Relaxed structures from a DFT study of Fe on Ga's site at the threading mixed (a+c) dislocation in GaN (P63mc)

They can include metastable forms and reference structures, such as a clean host or a free molecule. Learned potentials proposed many of the starting structures, and made any amorphous part.

The defect in the dipole's cell (FeGa335N336, net moment 5 μB), relaxed in r2SCAN:
672
Lattice="19.2073 -19.3712 2.4399 18.9034 19.3712 -3.2153 0 0 10.3674" pbc="T T T"
N 16.952 11.997 -1.868
N 21.71 9.214 -1.774
N 20.168 11.985 -1.758
N 23.336 11.994 -1.793
N 15.476 14.849 -1.814
N 18.726 14.77 -1.661
Ga 13.676 10.167 -1.553
N 21.921 14.762 -1.638
Ga 28.051 7.439 -1.495
Ga 26.453 10.158 -1.369
N 20.628 17.536 -1.435
N 17.451 17.574 -1.449
Ga 16.892 10.12 -1.276
Ga 15.337 12.951 -1.32
Ga 24.917 7.423 -1.195
Ga 23.301 10.158 -1.178
Ga 24.939 12.913 -1.185
Ga 26.63 4.718 -1.114
Ga 18.548 7.351 -1.139
Ga 21.759 7.388 -1.082
Ga 20.115 10.133 -1.148
Ga 18.573 12.9 -1.13
Ga 21.774 12.906 -1.09
Ga 17.154 15.701 -1.004
Ga 20.338 4.613 -0.908
Ga 23.516 4.647 -0.932
Ga 20.359 15.672 -0.941
Ga 28.582 2.093 -0.795
Ga 25.459 1.914 -0.688
Ga 19.083 18.453 -0.718
Ga 35.334 0.979 -0.639
Ga 32.206 1.264 -0.642
Ga 19.142 1.822 -0.618
Ga 22.302 1.865 -0.626
Ga 30.313 -0.512 -0.505
N 32.537 4.765 -0.379
Ga 21.06 -0.928 -0.29
Ga 24.22 -0.889 -0.317
Ga 27.36 -0.808 -0.333
N 7.078 4.641 -0.282
Ga 12.849 0.537 -0.125
Ga 34.153 3.801 -0.129
N 10.351 4.576 -0.113
N 8.86 7.397 -0.064
Ga 26.212 -3.633 0.025
Ga 9.881 0.84 0.03
Ga 3.566 0.918 0.047
Ga 6.731 0.911 0.037
N 31.309 -4.388 0.118
N 10.522 10.209 0.098
Ga 29.485 -3.554 0.239
N 12.117 7.326 0.219
Ga 16.792 -3.801 0.319
Ga 5.442 3.695 0.261
Ga 8.652 3.664 0.33
N 29.603 4.753 0.307
N 13.712 4.411 0.402
N 27.996 7.453 0.443
N 13.721 10.182 0.42
Ga 7.208 6.469 0.452
Ga 11.925 3.575 0.557
Ga 10.427 6.413 0.639
N 15.328 7.284 0.591
N 26.41 10.177 0.576
N 15.373 12.971 0.648
Ga 31.273 -6.287 0.725
N 12.2 -4.774 0.725
Fe 31.191 3.787 0.684
N 16.916 10.124 0.69
Ga 15.396 -6.59 0.833
N 26.604 4.684 0.827
N 18.566 7.331 0.824
N 24.897 7.415 0.751
N 20.115 10.135 0.809
N 23.28 10.165 0.772
N 18.572 12.917 0.83
N 24.895 12.943 0.763
N 10.64 -7.44 0.884
N 17.131 4.505 0.931
Ga 29.626 6.563 0.89
N 21.762 7.374 0.872
Ga 12.08 9.207 0.865
N 21.75 12.927 0.863
N 33.479 -1.643 0.99
N 23.528 4.62 1.02
Ga 13.671 6.289 1.017
N 17.133 15.728 0.957
N 20.324 15.703 1.016
N 20.365 4.581 1.052
Ga 28.024 9.261 1.062
Ga 13.694 12.057 1.071
N 7.55 -7.391 1.236
Ga 13.843 -4.068 1.185
Ga 33.124 -3.529 1.239
N 28.631 1.997 1.157
Ga 15.275 9.175 1.188
N 19.042 18.493 1.236
Ga 12.273 -6.587 1.334
N 9.223 -4.667 1.266
N 35.342 1.035 1.322
N 32.193 1.394 1.303
N 19.17 1.778 1.341
N 22.334 1.832 1.332
N 25.492 1.872 1.271
Ga 26.51 6.53 1.322
Ga 24.881 9.247 1.344
Ga 16.933 11.982 1.348
N 30.296 -0.551 1.426
N 16.013 1.633 1.357
Ga 28.213 3.837 1.424
Ga 16.952 6.4 1.406
Ga 18.51 9.2 1.404
Ga 23.34 11.991 1.44
Ga 15.45 14.801 1.396
Ga 10.692 -9.243 1.502
N 6.158 -4.609 1.494
Ga 23.375 6.479 1.524
Ga 21.717 9.225 1.456
Ga 20.157 11.977 1.468
N 11.201 -1.987 1.563
N 24.246 -0.926 1.638
N 27.376 -0.855 1.618
Ga 15.614 3.505 1.595
Ga 20.191 6.451 1.552
Ga 18.703 14.745 1.56
Ga 21.902 14.745 1.591
N 8.056 -1.851 1.682
N 14.765 -1.366 1.707
N 17.906 -1.06 1.727
N 21.084 -0.967 1.667
Ga 35.142 -0.85 1.736
Ga 18.814 3.651 1.749
Ga 25.143 3.734 1.69
Ga 9.163 -6.507 1.779
Ga 10.828 -3.825 1.848
N 4.894 -1.833 1.757
N 12.833 0.567 1.805
Ga 22.001 3.698 1.774
N 34.137 3.878 1.809
Ga 17.429 17.536 1.776
Ga 20.601 17.512 1.792
N 23.034 -3.714 1.948
Ga 32.116 -0.573 1.874
N 19.875 -3.752 2.023
N 26.241 -3.675 1.986
N 3.59 0.942 2.003
N 6.755 0.939 1.992
N 9.896 0.881 1.982
Ga 27.138 1.03 1.997
Ga 30.298 1.389 2.015
N 23.068 -14.725 2.121
Ga 7.765 -3.71 2.132
Ga 17.672 0.827 2.109
Ga 20.808 0.908 2.083
Ga 23.967 0.949 2.052
Ga 33.839 2.028 2.118
N 19.898 -14.721 2.187
N 21.623 -6.489 2.19
N 24.817 -6.46 2.172
N 29.505 -3.563 2.185
N 5.467 3.719 2.219
N 21.628 -11.98 2.268
N 24.826 -11.969 2.251
N 23.268 -9.225 2.261
N 26.486 -9.198 2.32
N 28.056 -6.4 2.323
N 16.77 -3.884 2.256
Ga 4.629 -3.693 2.251
Ga 14.654 0.575 2.252
N 8.684 3.698 2.293
N 16.781 -14.655 2.377
N 18.471 -11.968 2.429
N 20.091 -9.247 2.359
N 18.472 -6.54 2.374
Ga 19.557 -1.886 2.443
Ga 22.719 -1.842 2.388
Ga 25.881 -1.793 2.382
Ga 29.042 -1.678 2.359
Ga 12.88 -1.404 2.407
Ga 9.705 -1.005 2.384
Ga 6.519 -0.932 2.449
N 7.232 6.488 2.413
Ga 19.605 -18.451 2.519
Ga 16.393 -2.038 2.535
Ga 3.346 -0.924 2.485
N 11.958 3.596 2.515
N 31.021 3.847 2.529
N 16.932 -9.259 2.619
N 10.463 6.431 2.606
Ga 21.473 -15.684 2.72
N 31.341 -6.291 2.703
Ga 21.492 -4.624 2.692
Ga 24.669 -4.585 2.669
Ga 11.563 1.698 2.714
Ga 2.041 1.847 2.728
Ga 5.21 1.85 2.708
Ga 8.383 1.817 2.723
Ga 18.332 -15.674 2.832
N 15.32 -11.943 2.751
Ga 23.237 -7.372 2.845
N 15.337 -6.561 2.772
Ga 27.925 -4.498 2.796
Ga 32.653 4.718 2.826
N 29.539 6.548 2.83
N 12.116 9.2 2.838
Ga 20.058 -12.919 2.938
Ga 23.221 -12.908 2.851
Ga 21.695 -10.154 2.937
Ga 24.873 -10.126 2.911
Ga 26.441 -7.327 2.9
Ga 18.388 -4.686 2.86
Ga 7.098 4.614 2.94
Ga 28.083 -10.112 3.035
N 13.781 -9.242 3.011
Ga 20.087 -7.411 2.951
N 13.725 -3.781 3.003
N 13.733 6.3 2.995
N 27.967 9.245 3.005
N 13.716 12.068 3.044
Ga 18.548 -10.163 3.116
Ga 29.677 -7.271 3.138
Ga 10.358 4.532 3.1
Ga 16.929 -12.883 3.171
N 12.196 -11.9 3.202
Ga 16.965 -7.443 3.235
N 33.116 -3.527 3.194
Ga 8.849 7.38 3.153
N 15.306 9.173 3.16
N 12.211 -6.529 3.273
Ga 15.316 -4.723 3.329
N 26.447 6.488 3.267
N 24.85 9.232 3.291
Ga 10.488 10.196 3.31
N 16.953 11.996 3.315
Ga 15.405 -10.152 3.445
N 10.635 -9.21 3.442
Ga 31.366 -4.427 3.358
N 28.093 3.744 3.359
N 16.978 6.38 3.372
Ga 12.078 7.3 3.429
N 18.523 9.196 3.366
N 21.709 9.215 3.41
N 20.169 11.985 3.425
N 23.336 11.995 3.391
N 15.478 14.844 3.368
N 15.54 3.52 3.529
Ga 29.679 4.77 3.545
N 20.179 6.426 3.509
N 23.337 6.447 3.475
N 18.727 14.769 3.523
N 21.921 14.762 3.546
Ga 13.806 -12.842 3.587
N 25.069 3.678 3.637
Ga 13.756 4.419 3.64
Ga 13.676 10.166 3.631
Ga 13.836 -7.448 3.67
N 9.103 -6.465 3.722
N 35.107 -0.812 3.687
N 18.768 3.62 3.707
N 21.947 3.654 3.728
Ga 28.04 7.454 3.685
N 20.628 17.535 3.749
N 17.452 17.571 3.735
N 10.733 -3.74 3.784
N 32.081 -0.558 3.806
Ga 15.294 7.291 3.802
Ga 26.45 10.163 3.814
Ga 12.262 -10.116 3.87
Ga 16.893 10.119 3.908
Ga 15.338 12.949 3.863
Ga 12.348 -4.73 3.97
N 20.754 0.859 4.037
N 23.907 0.895 4.008
N 27.086 0.976 3.955
N 30.283 1.364 3.95
Ga 18.547 7.351 4.045
Ga 24.913 7.425 3.988
Ga 20.115 10.133 4.035
Ga 23.299 10.158 4.006
Ga 24.938 12.915 3.998
Ga 10.706 -7.42 4.128
N 7.699 -3.661 4.078
N 17.623 0.787 4.058
N 33.836 2.097 4.063
Ga 17.084 4.556 4.144
Ga 26.616 4.718 4.07
Ga 21.758 7.388 4.102
Ga 18.573 12.899 4.054
Ga 21.774 12.906 4.093
N 4.579 -3.655 4.203
Ga 33.463 -1.721 4.211
N 14.617 0.548 4.186
Ga 17.154 15.699 4.179
Ga 20.359 15.671 4.243
N 22.667 -1.893 4.342
N 25.834 -1.848 4.337
N 28.975 -1.754 4.311
N 12.825 -1.328 4.343
N 9.646 -0.953 4.344
Ga 20.336 4.613 4.276
Ga 23.511 4.647 4.253
N 19.507 -1.939 4.398
N 3.296 -0.884 4.439
N 6.462 -0.886 4.404
Ga 28.586 2.1 4.399
N 19.623 -18.419 4.475
Ga 7.577 -7.391 4.476
Ga 9.253 -4.693 4.509
N 16.39 -2.114 4.486
Ga 35.333 0.98 4.545
Ga 25.457 1.913 4.499
Ga 19.083 18.452 4.465
N 21.444 -4.664 4.644
N 24.643 -4.619 4.629
Ga 32.199 1.272 4.557
Ga 15.988 1.71 4.579
Ga 19.142 1.822 4.566
Ga 22.302 1.865 4.558
N 21.491 -15.661 4.674
Ga 6.152 -4.625 4.729
Ga 30.311 -0.504 4.697
N 11.5 1.782 4.673
N 1.995 1.887 4.682
N 5.167 1.89 4.663
N 8.344 1.865 4.68
N 18.339 -15.64 4.781
N 23.231 -12.891 4.805
N 23.219 -7.387 4.799
N 18.314 -4.74 4.804
N 27.919 -4.546 4.766
Ga 11.149 -2.074 4.796
N 32.568 4.795 4.782
N 20.054 -12.901 4.888
N 21.682 -10.151 4.888
N 24.88 -10.122 4.869
N 20.045 -7.429 4.898
N 26.447 -7.342 4.864
Ga 8.025 -1.885 4.908
Ga 14.735 -1.285 4.944
Ga 17.885 -0.998 4.948
Ga 21.06 -0.928 4.894
Ga 24.22 -0.89 4.867
Ga 27.359 -0.808 4.851
N 7.078 4.641 4.902
N 28.108 -10.112 5.001
Ga 4.866 -1.856 4.985
Ga 34.163 3.796 5.047
N 16.908 -12.857 5.113
N 18.517 -10.16 5.061
N 29.714 -7.287 5.112
Ga 12.849 0.537 5.059
N 10.351 4.575 5.071
N 8.86 7.397 5.12
Ga 18.087 -17.502 5.236
N 16.901 -7.468 5.177
Ga 23.011 -3.679 5.175
Ga 26.213 -3.632 5.209
Ga 9.881 0.839 5.214
Ga 3.566 0.918 5.231
Ga 6.731 0.91 5.221
Ga 23.103 -14.752 5.35
N 15.201 -4.812 5.267
N 31.31 -4.391 5.303
Ga 19.862 -3.712 5.256
N 10.522 10.21 5.282
Ga 19.95 -14.755 5.421
N 15.358 -10.152 5.386
Ga 21.623 -6.462 5.422
Ga 24.8 -6.432 5.399
Ga 29.488 -3.553 5.425
Ga 5.442 3.695 5.444
N 12.117 7.326 5.403
N 13.762 -12.817 5.528
Ga 21.659 -11.991 5.501
Ga 24.837 -11.978 5.477
Ga 23.275 -9.216 5.49
Ga 26.473 -9.191 5.542
Ga 28.021 -6.377 5.542
Ga 16.793 -3.8 5.502
Ga 8.652 3.663 5.514
N 29.549 4.809 5.474
Ga 16.855 -14.702 5.619
Ga 20.119 -9.238 5.595
N 13.764 -7.477 5.61
Ga 18.495 -6.51 5.614
N 13.712 4.411 5.585
Ga 7.209 6.469 5.636
N 27.981 7.472 5.626
N 13.721 10.182 5.604
Ga 18.524 -11.985 5.667
Ga 11.925 3.575 5.741
N 12.2 -10.131 5.81
Ga 10.427 6.413 5.823
N 15.328 7.284 5.775
N 26.405 10.183 5.759
N 15.374 12.97 5.832
Ga 16.984 -9.265 5.859
Ga 31.273 -6.289 5.909
N 12.201 -4.771 5.908
Ga 31.2 4.101 5.884
N 24.892 7.418 5.934
N 16.916 10.124 5.873
N 24.894 12.945 5.947
Ga 15.4 -11.964 5.987
Ga 15.397 -6.588 6.016
N 26.597 4.691 6.011
N 18.565 7.331 6.008
Ga 12.08 9.207 6.049
N 20.114 10.135 5.993
N 23.278 10.167 5.956
N 18.572 12.917 6.014
N 21.749 12.928 6.047
N 10.64 -7.435 6.068
N 17.131 4.505 6.115
Ga 29.608 6.612 6.086
N 21.76 7.375 6.056
N 17.133 15.727 6.14
N 33.478 -1.653 6.173
N 20.365 4.581 6.236
N 23.525 4.622 6.204
Ga 13.671 6.289 6.2
N 20.324 15.703 6.2
Ga 13.842 -9.268 6.254
N 28.647 2.019 6.347
Ga 28.018 9.275 6.25
Ga 13.694 12.057 6.254
Ga 12.268 -11.926 6.444
N 7.548 -7.387 6.419
N 9.223 -4.666 6.449
Ga 13.844 -4.065 6.369
Ga 33.127 -3.533 6.423
Ga 15.275 9.175 6.372
N 19.042 18.493 6.419
Ga 12.274 -6.584 6.517
N 35.356 1.029 6.503
N 32.239 1.336 6.495
N 16.014 1.633 6.54
N 19.171 1.778 6.525
N 22.335 1.832 6.516
N 25.496 1.874 6.456
Ga 26.503 6.535 6.507
Ga 24.878 9.25 6.528
Ga 16.933 11.982 6.532
N 30.29 -0.52 6.619
Ga 28.203 3.85 6.611
Ga 16.952 6.4 6.59
Ga 18.509 9.2 6.588
Ga 21.716 9.225 6.64
Ga 23.339 11.992 6.624
Ga 15.451 14.8 6.58
Ga 10.69 -9.238 6.684
N 6.157 -4.608 6.677
N 11.201 -1.986 6.747
Ga 20.19 6.451 6.736
Ga 23.372 6.48 6.708
Ga 20.157 11.977 6.651
Ga 18.703 14.745 6.744
N 24.246 -0.926 6.822
N 27.375 -0.852 6.8
Ga 15.614 3.505 6.779
Ga 21.902 14.746 6.775
N 8.056 -1.85 6.865
N 4.894 -1.833 6.94
N 14.765 -1.366 6.891
N 17.906 -1.06 6.91
N 21.085 -0.967 6.851
Ga 35.141 -0.853 6.916
Ga 18.814 3.651 6.933
Ga 25.141 3.735 6.874
Ga 9.162 -6.504 6.963
Ga 10.828 -3.824 7.032
N 12.833 0.567 6.989
Ga 22 3.698 6.958
N 34.143 3.869 6.982
Ga 17.429 17.536 6.959
Ga 20.601 17.512 6.976
N 23.035 -3.713 7.131
Ga 32.108 -0.577 7.054
N 18.043 -17.456 7.189
N 19.876 -3.752 7.207
N 26.242 -3.673 7.171
N 3.592 0.942 7.186
N 6.756 0.939 7.175
N 9.896 0.881 7.166
Ga 23.971 0.95 7.235
Ga 27.158 1.036 7.171
Ga 30.369 1.509 7.209
N 23.068 -14.725 7.304
Ga 7.764 -3.709 7.316
Ga 17.673 0.827 7.292
Ga 20.809 0.909 7.267
Ga 33.851 2.019 7.295
N 19.899 -14.72 7.371
N 24.827 -11.968 7.435
N 23.269 -9.225 7.444
N 21.624 -6.488 7.374
N 24.817 -6.459 7.356
N 16.771 -3.883 7.439
Ga 4.629 -3.693 7.435
N 29.508 -3.556 7.37
Ga 14.654 0.575 7.436
N 5.468 3.719 7.402
N 21.629 -11.98 7.452
N 20.093 -9.246 7.542
N 26.487 -9.197 7.503
N 28.057 -6.397 7.507
Ga 29.048 -1.662 7.534
N 8.684 3.699 7.476
N 16.785 -14.652 7.56
N 18.475 -11.966 7.612
N 18.474 -6.538 7.557
Ga 19.558 -1.886 7.627
Ga 22.719 -1.841 7.571
Ga 25.883 -1.79 7.566
Ga 12.88 -1.404 7.591
Ga 9.705 -1.004 7.568
Ga 6.519 -0.932 7.632
N 7.232 6.488 7.596
Ga 19.605 -18.451 7.702
Ga 16.393 -2.037 7.719
Ga 3.346 -0.924 7.669
N 11.959 3.596 7.699
N 31.076 3.736 7.693
N 16.937 -9.254 7.801
N 10.463 6.431 7.789
Ga 21.474 -15.684 7.904
N 15.336 -11.93 7.931
N 31.341 -6.29 7.887
Ga 21.493 -4.623 7.875
Ga 24.67 -4.584 7.852
Ga 11.563 1.699 7.898
Ga 2.043 1.847 7.912
Ga 5.211 1.85 7.892
Ga 8.384 1.817 7.907
Ga 18.335 -15.674 8.015
Ga 23.222 -12.908 8.034
Ga 23.238 -7.371 8.028
N 15.339 -6.559 7.955
Ga 18.389 -4.684 8.043
Ga 27.927 -4.494 7.978
N 29.552 6.52 8.024
N 12.116 9.2 8.022
Ga 20.061 -12.918 8.122
Ga 21.696 -10.154 8.121
Ga 24.874 -10.125 8.094
Ga 20.088 -7.41 8.135
Ga 26.442 -7.326 8.084
Ga 7.098 4.614 8.124
Ga 32.679 4.681 8.059
Ga 28.083 -10.112 8.219
N 13.785 -9.238 8.194
N 13.726 -3.78 8.186
N 13.734 6.3 8.179
N 27.971 9.235 8.191
N 13.716 12.07 8.228
Ga 18.551 -10.162 8.3
Ga 29.677 -7.27 8.322
Ga 10.358 4.532 8.283
Ga 8.849 7.38 8.336
N 15.306 9.174 8.344
Ga 16.937 -12.882 8.357
N 12.2 -11.892 8.386
Ga 16.967 -7.44 8.419
N 33.117 -3.529 8.379
N 12.212 -6.527 8.457
Ga 15.317 -4.722 8.513
Ga 31.364 -4.424 8.54
N 28.116 3.753 8.55
N 26.45 6.487 8.45
N 18.523 9.196 8.55
N 24.851 9.231 8.475
Ga 10.488 10.196 8.493
Ga 15.413 -10.141 8.63
N 10.634 -9.206 8.626
N 16.978 6.38 8.556
Ga 12.078 7.3 8.612
N 15.54 3.52 8.713
Ga 29.744 4.726 8.732
N 20.18 6.427 8.693
N 23.339 6.447 8.659
Ga 13.832 -12.797 8.772
N 25.078 3.681 8.821
Ga 13.756 4.42 8.824
Ga 13.838 -7.445 8.854
N 9.102 -6.463 8.906
N 35.107 -0.814 8.869
N 18.769 3.621 8.891
N 21.95 3.655 8.912
N 10.733 -3.74 8.967
N 32.081 -0.567 8.993
Ga 15.295 7.291 8.985
Ga 12.265 -10.106 9.054
N 27.084 0.974 9.132
Ga 12.348 -4.728 9.154
N 17.623 0.787 9.242
N 20.754 0.859 9.22
N 23.907 0.896 9.191
N 30.287 1.361 9.15
N 33.842 2.094 9.246
Ga 10.707 -7.416 9.312
N 7.699 -3.66 9.262
Ga 17.085 4.556 9.328
N 4.578 -3.654 9.387
Ga 33.465 -1.725 9.391
N 14.617 0.548 9.369
N 22.667 -1.892 9.526
N 25.834 -1.847 9.521
N 28.971 -1.756 9.491
N 12.825 -1.328 9.527
N 9.646 -0.953 9.528
N 19.506 -1.94 9.581
N 3.296 -0.883 9.623
N 6.462 -0.885 9.588
N 19.629 -18.421 9.658
Ga 7.575 -7.387 9.661
Ga 9.253 -4.692 9.693
N 16.39 -2.115 9.67
N 21.444 -4.664 9.828
N 24.642 -4.619 9.812
Ga 15.988 1.71 9.763
N 5.167 1.89 9.847
N 21.493 -15.661 9.857
Ga 6.151 -4.624 9.913
N 27.918 -4.546 9.949
N 11.5 1.782 9.856
N 1.995 1.887 9.866
N 8.344 1.865 9.864
N 18.342 -15.642 9.965
N 23.231 -12.891 9.989
N 23.218 -7.387 9.983
N 26.447 -7.342 10.048
N 18.313 -4.741 9.989
Ga 11.149 -2.073 9.98
N 20.054 -12.901 10.071
N 21.682 -10.151 10.072
N 24.88 -10.122 10.052
N 20.044 -7.43 10.082
Ga 8.025 -1.884 10.092
Ga 14.735 -1.285 10.128
Ga 17.885 -0.999 10.132
N 18.516 -10.161 10.245
N 28.108 -10.112 10.185
Ga 4.865 -1.855 10.168
N 16.907 -12.86 10.298
N 29.714 -7.286 10.296
Ga 18.092 -17.505 10.419
N 16.899 -7.471 10.362
Ga 19.862 -3.712 10.439
Ga 23.01 -3.679 10.358
Ga 23.104 -14.752 10.534
N 15.201 -4.813 10.45
Ga 19.951 -14.756 10.605
N 15.355 -10.161 10.571
Ga 21.622 -6.463 10.606
Ga 24.8 -6.432 10.582
N 13.759 -12.848 10.711
Ga 21.658 -11.991 10.685
Ga 24.837 -11.978 10.66
Ga 23.274 -9.216 10.674
Ga 26.473 -9.191 10.725
Ga 28.021 -6.378 10.725
Ga 16.854 -14.707 10.8
Ga 20.118 -9.239 10.779
N 13.763 -7.481 10.794
Ga 18.494 -6.512 10.798
Ga 18.523 -11.987 10.852
N 12.201 -10.14 10.993
Ga 16.982 -9.269 11.044
Ga 15.395 -11.976 11.178
Ga 13.841 -9.272 11.439
Ga 12.274 -11.936 11.633
N 18.044 -17.457 12.373
